Relaxed structures from a DFT study of interstitial H in amorphous In-Ga-Zn oxide (In:Ga:Zn = 1:3:2)

They can include metastable forms and reference structures, such as a clean host or a free molecule. Learned potentials proposed many of the starting structures, and made any amorphous part.

A periodic cell (Ga36HIn12O96Zn24, charge +1), relaxed in r2SCAN:
169
Lattice="12.9185 0 0 0 12.9185 0 0 0 12.9185" pbc="T T T"
O 2.448 2.281 0.07
O 10.701 11.746 0.176
Ga 10.594 4.818 0.262
O 2.112 5.188 0.388
Zn 4.748 8.948 0.444
Zn 6.549 6.75 0.631
Zn 6.483 1.333 0.681
O 6.646 3.186 0.673
O 4.715 10.919 0.652
O 7.133 12.373 0.659
Ga 11.092 1.697 0.85
O 11.665 3.433 0.903
O 1.322 7.905 0.938
H 8.713 7.282 1.213
O 11.514 8.224 1.205
O 0.606 10.773 1.203
In 2.656 11.363 1.162
O 12.574 0.694 1.331
O 8.558 9.803 1.412
Ga 12.078 11.864 1.381
In 9.025 12.076 1.378
O 5.294 5.573 1.558
Zn 1.364 1.633 1.692
O 8.036 7.09 1.886
Ga 5.776 11.992 1.919
O 9.736 1.142 1.95
O 10.524 5.441 1.976
Ga 5.6 3.872 2.057
Ga 12.876 7.357 2.079
O 5.439 8.217 2.131
O 2.513 0.161 2.316
Zn 10.279 9.235 2.306
In 2.166 4.724 2.43
O 5.948 0.852 2.584
O 0.83 3.193 2.683
Ga 12.056 4.164 2.651
Zn 7.14 9.016 2.727
O 3.918 3.408 2.773
O 0.226 5.725 2.819
O 2.654 10.128 2.879
O 11.392 10.85 2.872
Ga 4.959 6.684 3.001
Zn 9.35 6.313 3.212
O 5.961 10.739 3.2
O 3.16 6.34 3.439
Zn 2.54 8.245 3.407
Zn 0.57 10.342 3.363
O 8.693 11.746 3.407
O 6.704 3.653 3.521
O 0.526 8.389 3.551
Zn 10.014 1.779 3.833
O 10.056 8.074 3.827
Ga 6.716 1.816 3.973
O 11.039 3.486 4.076
Zn 4.225 10.351 4.128
Ga 2.385 12.737 4.123
Ga 10.303 11.606 4.219
Ga 3.72 2.624 4.442
O 6.118 6.43 4.387
O 11.084 0.254 4.629
Zn 7.277 11.177 4.579
O 0.786 11.888 4.581
O 8.309 1.635 4.782
O 8.849 5.318 4.809
O 7.455 9.117 4.766
O 2.31 1.496 4.853
Ga 7.052 4.903 4.938
O 3.944 8.608 4.888
O 3.888 12.053 4.854
Zn 12.827 7.365 5.058
O 5.302 1.906 5.215
Ga 9.232 8.779 5.28
Ga 10.489 4.651 5.443
Zn 3.114 5.683 5.457
O 9.917 10.501 5.642
O 3.071 3.838 5.657
Ga 12.575 12.892 5.652
In 5.834 8.069 5.835
O 11.697 6.018 5.874
O 1.511 6.662 6.11
O 6.747 12.232 6.059
Zn 4.771 0.104 6.201
O 12.585 8.888 6.339
Zn 8.027 0.808 6.505
O 6.234 4.32 6.455
O 12.749 1.491 6.596
In 1.812 2.407 6.749
O 4.253 6.686 6.699
In 2.791 8.183 6.789
O 9.476 7.948 6.879
O 2.329 10.212 6.935
Ga 5.456 2.763 7.116
O 10.371 3.843 7.088
O 9.727 0.301 7.233
Zn 0.278 5.49 7.168
O 6.96 6.953 7.194
O 3.881 1.612 7.332
O 5.493 9.65 7.293
Ga 0.552 10.164 7.31
O 12.446 11.745 7.292
Ga 6.43 11.216 7.587
In 10.133 11.238 7.62
In 10.836 1.949 7.715
In 11.405 7.861 7.697
O 6.846 1.71 7.83
O 0.783 3.829 7.861
In 5.51 5.751 8.049
O 4.892 12.209 8.127
Ga 8.309 7.521 8.244
O 8.074 11.002 8.346
O 4.904 3.85 8.629
In 3.861 10.381 8.598
Zn 0.197 0.076 8.746
Zn 10.548 5.011 8.656
O 12.204 6.291 8.722
O 10.682 9.527 8.698
O 1.642 1.412 8.765
Ga 3.399 0.623 8.854
O 3.059 8.446 8.917
O 0.373 9.447 9.076
O 9.151 6.17 9.203
O 12 1.542 9.423
O 9.28 2.284 9.421
Ga 0.381 2.926 9.439
O 2.599 11.9 9.405
Ga 7.566 1.678 9.527
O 5.391 6.896 9.841
O 7.776 8.37 9.802
O 11.535 4.001 10.021
Ga 11.751 10.197 10.042
O 10.293 11.683 9.973
Ga 1.655 8.496 10.07
Ga 8.474 11.522 10.07
Ga 4.9 3.142 10.293
O 7.325 0.043 10.372
O 3.95 1.552 10.381
Ga 6.042 8.552 10.383
O 5.234 10.222 10.357
O 12.799 11.797 10.487
Zn 12.782 5.585 10.587
O 6.712 2.89 10.724
Ga 10.364 2.819 10.79
O 1.126 3.95 10.77
Zn 8.33 6.672 10.862
Ga 1.658 11.464 10.909
O 1.282 6.964 11.004
Zn 11.202 12.71 11.34
O 4.117 4.262 11.496
Zn 4.869 6.041 11.466
O 11.87 9.139 11.549
O 1.892 9.739 11.478
O 7.893 10.706 11.587
In 5.978 11.747 11.699
O 6.965 5.676 11.919
O 10.697 1.485 11.986
Ga 3.402 1.015 12.11
Ga 2.371 3.859 12.066
Ga 7.457 3.924 12.099
O 9.324 3.954 12.059
O 11.524 6.022 12.116
O 9.206 7.76 12.293
O 6.461 8.449 12.341
O 2.334 12.449 12.28
O 3.926 7.448 12.445
Ga 11.029 7.752 12.384
O 5.054 0.495 12.6
Ga 2.205 6.9 12.617
Ga 8.148 9.238 12.598
Zn 0.444 9.351 12.816

A periodic cell (Ga36HIn12O96Zn24, charge +1), relaxed in HSE06:
169
Lattice="12.9185 0 0 0 12.9185 0 0 0 12.9185" pbc="T T T"
O 2.461 2.275 0.048
O 10.696 11.758 0.199
Ga 10.596 4.814 0.269
O 2.128 5.183 0.38
Zn 4.753 8.943 0.449
Zn 6.558 6.745 0.633
Zn 6.455 1.324 0.681
O 6.633 3.18 0.673
O 4.702 10.924 0.672
O 7.136 12.363 0.66
Ga 11.095 1.692 0.845
O 11.655 3.428 0.912
O 1.304 7.896 0.915
H 8.712 7.299 1.212
O 11.508 8.213 1.212
O 0.609 10.783 1.198
In 2.654 11.377 1.175
O 12.573 0.691 1.33
O 8.553 9.803 1.409
Ga 12.079 11.866 1.393
In 9.02 12.081 1.386
O 5.309 5.574 1.57
Zn 1.366 1.637 1.676
O 9.744 1.132 1.942
O 8.042 7.093 1.881
Ga 5.786 11.976 1.916
O 10.527 5.434 1.978
Ga 5.6 3.873 2.06
Ga 12.881 7.358 2.075
O 5.439 8.212 2.137
O 2.506 0.161 2.324
Zn 10.278 9.235 2.308
In 2.169 4.729 2.417
O 5.951 0.835 2.58
Ga 12.065 4.161 2.65
O 0.844 3.203 2.669
Zn 7.14 9.012 2.737
O 3.92 3.418 2.78
O 0.235 5.72 2.792
O 2.652 10.124 2.873
O 11.402 10.848 2.877
Ga 4.963 6.68 3.005
Zn 9.355 6.313 3.21
O 5.963 10.739 3.209
O 3.166 6.335 3.437
Zn 2.543 8.243 3.436
Zn 0.583 10.34 3.36
O 8.711 11.723 3.403
O 6.7 3.651 3.521
O 0.53 8.38 3.552
Zn 10.013 1.768 3.829
O 10.028 8.084 3.833
Ga 6.707 1.816 3.966
O 11.043 3.478 4.066
Zn 4.217 10.356 4.126
Ga 2.381 12.749 4.131
Ga 10.313 11.592 4.223
O 6.111 6.429 4.397
Ga 3.717 2.639 4.45
O 11.082 0.238 4.639
Zn 7.286 11.175 4.58
O 0.787 11.898 4.579
O 8.298 1.615 4.766
O 8.851 5.301 4.802
O 7.449 9.114 4.785
O 2.318 1.503 4.863
Ga 7.053 4.903 4.936
O 3.945 8.613 4.908
O 3.871 12.051 4.865
Zn 12.834 7.371 5.077
O 5.299 1.913 5.207
Ga 9.225 8.779 5.295
Ga 10.494 4.636 5.434
Zn 3.107 5.69 5.469
O 3.05 3.844 5.653
O 9.91 10.501 5.651
Ga 12.576 12.891 5.654
O 11.708 5.992 5.847
In 5.829 8.07 5.843
O 1.517 6.683 6.134
O 6.75 12.228 6.063
Zn 4.776 0.111 6.193
O 6.233 4.32 6.45
O 12.568 8.888 6.351
Zn 8.031 0.81 6.502
O 12.752 1.491 6.591
In 1.811 2.411 6.747
O 4.254 6.69 6.71
In 2.804 8.184 6.811
O 9.479 7.946 6.893
O 2.318 10.195 6.954
Ga 5.47 2.766 7.122
O 10.376 3.829 7.08
O 9.735 0.308 7.242
Zn 0.262 5.492 7.166
O 6.949 6.957 7.193
O 3.897 1.623 7.332
O 5.49 9.653 7.3
Ga 0.543 10.159 7.316
O 12.454 11.746 7.288
Ga 6.427 11.216 7.587
In 10.125 11.249 7.619
In 10.845 1.949 7.714
In 11.399 7.883 7.714
O 6.859 1.718 7.835
O 0.792 3.833 7.856
In 5.51 5.754 8.046
O 4.887 12.206 8.122
Ga 8.301 7.502 8.243
O 8.073 11.02 8.346
O 4.932 3.859 8.632
In 3.863 10.389 8.602
Zn 0.202 0.083 8.741
O 1.653 1.412 8.742
Zn 10.528 5.003 8.651
O 12.172 6.297 8.708
O 10.694 9.556 8.688
Ga 3.405 0.628 8.844
O 3.061 8.464 8.925
O 0.364 9.436 9.077
O 9.118 6.146 9.201
O 12.014 1.556 9.403
O 9.284 2.283 9.432
Ga 0.384 2.934 9.427
O 2.613 11.906 9.415
Ga 7.572 1.681 9.532
O 5.398 6.903 9.831
O 7.774 8.366 9.79
O 11.527 4.002 10.018
Ga 11.753 10.203 10.047
O 10.29 11.676 9.989
Ga 1.654 8.498 10.07
Ga 8.476 11.523 10.07
Ga 4.904 3.143 10.288
O 7.334 0.044 10.371
O 3.947 1.559 10.37
Ga 6.048 8.557 10.378
O 5.243 10.227 10.357
O 12.805 11.799 10.482
Zn 12.768 5.586 10.586
O 6.711 2.886 10.729
Ga 10.362 2.826 10.796
O 1.118 3.944 10.77
Zn 8.325 6.679 10.865
Ga 1.661 11.469 10.908
O 1.284 6.963 10.995
Zn 11.196 12.7 11.355
O 4.107 4.268 11.469
Zn 4.864 6.048 11.45
O 1.88 9.744 11.467
O 11.86 9.143 11.552
O 7.883 10.699 11.576
In 5.99 11.746 11.689
O 6.964 5.668 11.922
O 10.723 1.492 11.979
Ga 3.407 1.005 12.091
Ga 2.373 3.856 12.055
Ga 7.453 3.919 12.105
O 9.321 3.945 12.075
O 11.504 6.024 12.116
O 9.206 7.774 12.288
O 6.46 8.448 12.336
O 2.343 12.441 12.282
O 3.92 7.443 12.448
Ga 11.024 7.756 12.392
O 5.061 0.481 12.564
Ga 2.202 6.894 12.609
Ga 8.143 9.242 12.6
Zn 0.446 9.357 12.812

A periodic cell (Ga36HIn12O96Zn24, charge +1), relaxed in r2SCAN:
169
Lattice="12.9185 0 0 0 12.9185 0 0 0 12.9185" pbc="T T T"
O 2.445 2.319 0.081
Ga 10.472 4.751 0.19
O 1.999 5.201 0.325
O 10.734 11.801 0.278
Zn 4.77 8.834 0.481
Zn 8.005 6.498 0.608
Zn 6.493 1.287 0.691
O 6.71 3.135 0.682
O 4.685 10.897 0.666
O 7.099 12.328 0.669
Ga 11.041 1.685 0.889
O 1.252 7.908 0.865
O 11.462 3.481 1.117
O 11.439 8.265 1.16
O 0.574 10.79 1.189
In 2.633 11.322 1.18
O 8.492 9.78 1.398
In 8.987 12.041 1.392
O 12.548 0.79 1.532
O 9.582 5.699 1.483
Ga 12.104 11.921 1.512
O 4.941 5.374 1.574
Zn 1.427 1.677 1.711
O 9.656 1.13 1.944
Ga 5.72 11.977 1.917
Ga 12.859 7.486 2.049
Ga 5.646 3.772 2.063
In 2.713 4.731 2.214
H 11.16 5.934 2.244
O 2.48 0.147 2.316
O 7.343 7.19 2.251
O 4.835 8.306 2.346
Zn 10.22 9.253 2.284
O 12.103 5.831 2.55
O 5.963 0.815 2.6
O 1.075 3.415 2.624
O 4.003 3.125 2.745
Ga 5.556 6.682 2.704
Zn 7.008 9.11 2.733
Ga 12.266 3.921 2.761
O 2.6 10.128 2.927
O 11.376 10.825 2.909
Zn 8.947 6.45 3.243
Zn 2.943 8.175 3.226
O 5.917 10.73 3.214
Zn 0.628 10.258 3.447
O 8.663 11.7 3.417
O 6.719 3.625 3.546
O 2.809 6.269 3.528
O 0.478 8.331 3.551
Zn 9.96 1.747 3.833
O 9.883 8.081 3.771
Ga 6.689 1.782 4.005
O 11.045 3.472 4.065
Ga 2.345 12.738 4.125
Zn 4.164 10.36 4.201
Ga 10.278 11.587 4.232
Ga 3.702 2.585 4.484
O 5.945 6.299 4.45
O 11.066 0.244 4.605
Zn 7.236 11.177 4.604
O 0.76 11.873 4.599
O 2.236 1.507 4.837
O 8.286 1.609 4.807
O 8.796 5.293 4.781
O 7.351 9.121 4.813
O 3.871 12.096 4.845
Ga 6.995 4.859 5.006
O 3.881 8.661 5.018
Zn 12.874 7.393 5.105
O 5.287 1.878 5.256
Ga 9.139 8.799 5.266
Ga 10.462 4.696 5.41
Zn 3.056 5.689 5.395
O 9.861 10.493 5.649
O 3.117 3.821 5.702
Ga 12.546 12.889 5.655
O 11.679 6.035 5.842
In 5.733 8.022 5.841
O 6.708 12.215 6.081
Zn 4.741 0.085 6.244
O 1.453 6.659 6.21
O 12.523 8.94 6.318
Zn 7.974 0.793 6.537
O 6.25 4.278 6.542
O 12.711 1.518 6.553
In 1.787 2.417 6.749
O 4.178 6.642 6.747
O 9.423 7.932 6.837
In 2.747 8.17 6.829
O 10.324 3.863 7.045
O 2.284 10.219 6.979
Ga 5.391 2.752 7.143
O 9.712 0.301 7.183
Zn 0.222 5.502 7.206
O 6.885 6.921 7.176
O 3.812 1.592 7.348
Ga 0.507 10.182 7.314
O 12.404 11.769 7.305
O 5.466 9.624 7.352
In 10.809 1.963 7.632
Ga 6.391 11.192 7.613
In 10.093 11.251 7.615
In 11.351 7.876 7.659
O 6.78 1.679 7.845
O 0.736 3.827 7.841
In 5.441 5.744 8.105
O 4.859 12.211 8.142
Ga 8.236 7.541 8.188
O 8.051 11.051 8.354
O 4.813 3.833 8.643
Zn 10.472 5.009 8.644
In 3.82 10.391 8.605
O 12.102 6.306 8.715
O 10.622 9.535 8.672
Zn 0.127 0.072 8.797
O 1.568 1.411 8.781
Ga 3.337 0.634 8.884
O 3.05 8.444 8.957
O 9.057 6.164 9.141
O 0.311 9.434 9.063
O 11.921 1.58 9.394
O 9.254 2.223 9.385
Ga 0.347 2.933 9.415
O 2.565 11.912 9.434
Ga 7.526 1.662 9.521
O 7.701 8.412 9.735
O 11.504 4.014 9.989
O 5.508 6.774 9.981
Ga 11.692 10.18 10.027
O 10.271 11.687 10.003
Ga 1.606 8.505 10.058
Ga 8.447 11.545 10.079
Ga 4.853 3.163 10.315
O 5.188 10.237 10.344
O 7.294 0.054 10.409
O 3.885 1.576 10.405
Ga 5.966 8.548 10.389
O 12.768 11.781 10.492
Zn 12.71 5.589 10.575
Ga 10.442 2.685 10.691
O 6.674 2.894 10.693
Zn 8.126 6.673 10.716
O 1.087 3.946 10.752
Ga 1.629 11.472 10.938
O 1.194 6.967 10.958
Zn 11.189 12.627 11.426
O 11.75 9.113 11.528
O 1.809 9.736 11.482
O 4.132 4.279 11.554
O 7.895 10.734 11.6
In 5.936 11.714 11.714
Zn 5.036 6.041 11.765
O 10.909 1.487 11.996
O 9.343 3.762 11.985
Ga 2.357 3.875 12.015
Ga 3.381 1.016 12.137
Ga 7.496 3.82 12.07
O 7.088 5.617 12.054
O 11.457 5.986 12.137
O 9.078 7.732 12.241
O 6.383 8.498 12.299
O 2.298 12.459 12.311
O 3.864 7.442 12.401
Ga 10.921 7.716 12.379
Ga 2.151 6.91 12.543
O 5.036 0.491 12.61
Ga 8.046 9.244 12.59
Zn 0.322 9.39 12.789

A periodic cell (Ga36HIn12O96Zn24, charge +1), relaxed in HSE06:
169
Lattice="12.9185 0 0 0 12.9185 0 0 0 12.9185" pbc="T T T"
O 2.457 2.307 0.06
Ga 10.47 4.751 0.19
O 2.026 5.191 0.328
O 10.727 11.819 0.29
Zn 4.769 8.829 0.479
Zn 8.01 6.503 0.604
Zn 6.463 1.281 0.692
O 6.689 3.133 0.683
O 4.676 10.908 0.682
O 7.106 12.324 0.669
Ga 11.042 1.683 0.882
O 1.227 7.887 0.853
O 11.452 3.479 1.116
O 11.429 8.26 1.162
O 0.578 10.8 1.181
In 2.632 11.336 1.194
O 8.495 9.785 1.388
In 8.986 12.051 1.399
O 12.546 0.788 1.519
O 9.582 5.699 1.479
Ga 12.105 11.921 1.51
O 4.936 5.375 1.611
Zn 1.426 1.679 1.694
O 9.665 1.125 1.94
Ga 5.736 11.958 1.915
Ga 5.638 3.773 2.072
Ga 12.848 7.485 2.052
In 2.71 4.734 2.225
H 11.157 5.924 2.225
O 7.348 7.194 2.247
O 2.468 0.147 2.326
O 4.832 8.295 2.344
Zn 10.223 9.258 2.286
O 12.094 5.825 2.531
O 5.961 0.799 2.598
O 1.071 3.421 2.608
Ga 5.574 6.687 2.709
O 3.996 3.135 2.759
Ga 12.264 3.92 2.753
Zn 7.043 9.112 2.75
O 2.6 10.119 2.919
O 11.38 10.832 2.906
Zn 8.953 6.447 3.244
Zn 2.969 8.165 3.237
O 5.93 10.724 3.218
Zn 0.639 10.254 3.447
O 8.679 11.681 3.412
O 6.713 3.621 3.548
O 2.771 6.262 3.537
O 0.447 8.331 3.552
Zn 9.959 1.736 3.832
O 9.855 8.095 3.775
Ga 6.678 1.78 3.999
O 11.051 3.463 4.058
Ga 2.34 12.744 4.134
Zn 4.162 10.363 4.189
Ga 10.287 11.577 4.234
Ga 3.697 2.591 4.497
O 5.968 6.311 4.452
O 11.064 0.232 4.619
Zn 7.245 11.179 4.607
O 0.759 11.879 4.6
O 8.274 1.588 4.791
O 8.802 5.275 4.775
O 7.355 9.124 4.835
O 2.241 1.506 4.854
O 3.856 12.09 4.851
Ga 6.999 4.859 5.003
O 3.893 8.666 5.031
Zn 12.878 7.396 5.121
O 5.285 1.882 5.251
Ga 9.14 8.802 5.285
Ga 10.469 4.678 5.405
Zn 3.03 5.692 5.41
O 3.09 3.821 5.7
O 9.863 10.496 5.656
Ga 12.548 12.886 5.66
O 11.693 6.004 5.818
In 5.734 8.025 5.846
O 6.711 12.212 6.088
Zn 4.744 0.088 6.236
O 1.454 6.681 6.24
O 12.511 8.935 6.336
Zn 7.98 0.795 6.534
O 6.244 4.279 6.532
O 12.714 1.512 6.557
O 4.179 6.645 6.749
In 1.786 2.418 6.753
In 2.763 8.172 6.841
O 9.431 7.932 6.852
O 10.331 3.844 7.039
O 2.275 10.202 6.995
O 9.72 0.307 7.197
Ga 5.406 2.753 7.15
Zn 0.209 5.5 7.205
O 6.876 6.925 7.176
O 3.826 1.604 7.349
Ga 0.501 10.174 7.325
O 12.413 11.767 7.304
O 5.466 9.628 7.361
In 10.821 1.959 7.639
Ga 6.389 11.194 7.616
In 10.088 11.26 7.614
In 11.349 7.898 7.681
O 6.794 1.688 7.85
O 0.744 3.828 7.842
In 5.439 5.749 8.097
O 4.853 12.209 8.134
Ga 8.232 7.519 8.186
O 8.051 11.066 8.354
O 4.843 3.843 8.645
Zn 10.457 5 8.638
In 3.821 10.396 8.605
O 12.074 6.31 8.703
O 10.635 9.564 8.667
Zn 0.134 0.077 8.793
O 1.579 1.411 8.764
Ga 3.344 0.635 8.874
O 3.048 8.461 8.959
O 9.026 6.137 9.137
O 0.305 9.425 9.07
O 11.934 1.588 9.385
O 9.259 2.224 9.395
Ga 0.353 2.937 9.411
O 2.578 11.915 9.441
Ga 7.533 1.668 9.527
O 7.705 8.406 9.724
O 11.498 4.013 9.987
O 5.508 6.793 9.96
Ga 11.696 10.188 10.035
O 10.271 11.683 10.018
Ga 1.607 8.504 10.059
Ga 8.452 11.551 10.078
Ga 4.858 3.162 10.309
O 5.2 10.248 10.338
O 7.305 0.057 10.406
O 3.884 1.582 10.393
Ga 5.978 8.561 10.379
O 12.776 11.784 10.491
Zn 12.701 5.588 10.574
Ga 10.436 2.697 10.698
O 6.673 2.89 10.701
Zn 8.125 6.678 10.718
O 1.081 3.937 10.759
Ga 1.634 11.472 10.936
O 1.2 6.963 10.953
Zn 11.19 12.631 11.431
O 4.123 4.282 11.53
O 11.744 9.117 11.532
O 1.801 9.736 11.472
O 7.883 10.73 11.585
Zn 5.021 6.052 11.727
In 5.948 11.715 11.703
O 10.913 1.496 11.991
O 9.334 3.761 11.996
Ga 2.361 3.869 12.012
Ga 3.387 1.004 12.117
Ga 7.487 3.82 12.079
O 7.087 5.615 12.053
O 11.437 5.992 12.131
O 9.075 7.743 12.24
O 6.382 8.509 12.289
O 2.311 12.448 12.31
O 3.853 7.438 12.402
Ga 10.916 7.722 12.382
Ga 2.145 6.899 12.543
O 5.045 0.48 12.57
Ga 8.042 9.252 12.588
Zn 0.329 9.387 12.789

A periodic cell (Ga36HIn12O96Zn24, charge +1), relaxed in r2SCAN:
169
Lattice="12.9185 0 0 0 12.9185 0 0 0 12.9185" pbc="T T T"
O 2.434 2.275 0.044
Ga 10.324 4.802 0.231
O 10.774 11.722 0.21
O 2.097 5.193 0.356
Zn 4.806 8.816 0.486
Zn 6.507 1.294 0.686
O 6.7 3.133 0.654
O 4.727 10.904 0.682
O 7.101 12.336 0.698
Zn 7.441 6.277 0.783
Ga 11.05 1.709 0.881
O 1.36 7.954 0.873
O 11.355 3.534 1.178
O 11.495 8.076 1.239
O 0.626 10.788 1.153
In 2.679 11.323 1.163
In 9.004 11.918 1.28
O 9.185 5.514 1.442
O 5.47 5.562 1.398
O 8.569 9.774 1.431
Ga 12.122 11.872 1.448
O 12.518 0.748 1.505
Zn 1.424 1.578 1.638
O 9.59 1.06 1.776
Ga 5.718 12.004 1.939
Ga 5.637 3.872 2.004
Ga 0.076 7.407 2.065
O 2.543 0.147 2.299
Zn 10.251 9.115 2.267
In 2.33 4.786 2.389
O 7.299 7.302 2.38
O 4.806 8.411 2.366
O 5.918 0.854 2.59
O 1.015 3.175 2.667
O 3.965 3.361 2.705
Ga 12.352 4.06 2.651
O 0.221 5.709 2.69
Ga 5.316 6.717 2.832
Zn 6.926 9.116 2.775
O 11.464 10.697 2.851
O 2.638 10.237 2.965
Zn 8.952 6.492 3.129
Zn 2.894 8.264 3.241
O 6.005 10.788 3.25
O 3.316 6.296 3.4
Zn 0.664 10.289 3.431
O 8.813 11.842 3.43
O 6.684 3.675 3.528
H 10.159 3.901 3.461
O 0.677 8.348 3.536
Zn 9.547 0.995 3.696
O 9.959 8.029 3.824
Ga 6.599 1.852 3.99
O 10.987 3.935 3.969
Ga 2.39 12.726 4.107
Zn 4.233 10.374 4.216
Ga 10.424 11.366 4.222
Ga 3.669 2.651 4.404
O 11.089 0.104 4.545
O 5.917 6.341 4.528
Zn 7.366 11.205 4.609
O 0.789 11.897 4.599
O 2.28 1.497 4.824
O 8.191 1.634 4.813
O 8.777 5.371 4.769
O 3.924 12.113 4.835
O 7.395 9.165 4.882
Ga 6.981 4.901 4.991
O 3.92 8.679 5.031
Zn 0.045 7.433 5.074
O 5.229 1.944 5.238
Ga 9.151 8.717 5.305
Zn 3.263 5.756 5.369
Ga 12.564 0.003 5.63
O 2.992 3.894 5.564
Ga 10.405 4.972 5.558
O 9.901 10.415 5.675
O 11.722 6.19 5.936
In 5.782 8.062 5.903
O 1.554 6.66 6.124
O 6.736 12.222 6.076
Zn 4.749 0.119 6.238
O 12.618 8.966 6.312
O 12.677 1.596 6.452
O 6.263 4.291 6.535
Zn 7.973 0.799 6.557
In 1.784 2.443 6.699
O 4.227 6.69 6.797
In 2.772 8.207 6.825
O 9.474 7.859 6.869
O 2.333 10.262 6.996
O 9.746 0.325 7.119
O 10.361 3.949 7.067
Ga 5.414 2.768 7.151
Zn 0.367 5.573 7.241
O 6.943 6.933 7.219
O 3.827 1.635 7.336
Ga 0.556 10.226 7.327
O 12.431 11.805 7.293
O 5.494 9.643 7.388
In 10.819 2.009 7.603
In 11.43 7.893 7.644
Ga 6.414 11.217 7.615
In 10.123 11.28 7.626
O 0.765 3.849 7.83
O 6.792 1.681 7.852
In 5.489 5.761 8.134
O 4.875 12.234 8.133
Ga 8.292 7.53 8.25
O 8.08 11.055 8.355
O 4.837 3.851 8.642
In 3.856 10.398 8.641
O 1.573 1.411 8.719
Zn 10.574 5.065 8.691
O 12.211 6.343 8.745
O 10.66 9.541 8.658
Zn 0.139 0.075 8.807
Ga 3.345 0.646 8.852
O 3.053 8.453 8.948
O 0.335 9.441 9.066
O 9.135 6.172 9.196
O 11.944 1.598 9.35
O 9.285 2.2 9.371
Ga 0.382 2.949 9.406
O 2.585 11.926 9.427
Ga 7.558 1.621 9.527
O 7.753 8.411 9.785
O 11.559 4.013 9.999
O 5.457 6.819 9.961
Ga 11.714 10.16 10.045
O 10.29 11.669 10.004
Ga 1.623 8.489 10.06
Ga 8.467 11.474 10.108
Ga 4.875 3.147 10.302
O 7.337 0.01 10.416
O 3.885 1.578 10.376
Ga 6.01 8.532 10.416
O 5.245 10.233 10.365
O 12.789 11.78 10.484
Zn 12.752 5.568 10.637
Ga 10.462 2.699 10.685
O 6.686 2.841 10.676
O 1.141 3.941 10.759
Zn 8.294 6.695 10.818
Ga 1.651 11.472 10.925
O 1.213 6.97 11.002
Zn 11.213 12.646 11.403
O 1.867 9.74 11.454
O 4.17 4.254 11.557
O 11.814 9.094 11.56
Zn 5.054 6.024 11.728
O 7.962 10.717 11.682
In 5.977 11.697 11.746
O 7.09 5.585 11.926
O 10.993 1.512 11.983
O 9.345 3.728 11.952
Ga 7.5 3.796 12.036
Ga 2.405 3.863 12.042
Ga 3.408 1.003 12.105
O 11.45 5.931 12.193
O 9.17 7.735 12.265
O 6.429 8.465 12.33
O 2.325 12.45 12.3
O 3.914 7.447 12.375
Ga 10.986 7.687 12.409
O 5.064 0.494 12.578
Ga 2.215 6.904 12.564
Ga 8.103 9.172 12.635
Zn 0.415 9.367 12.773
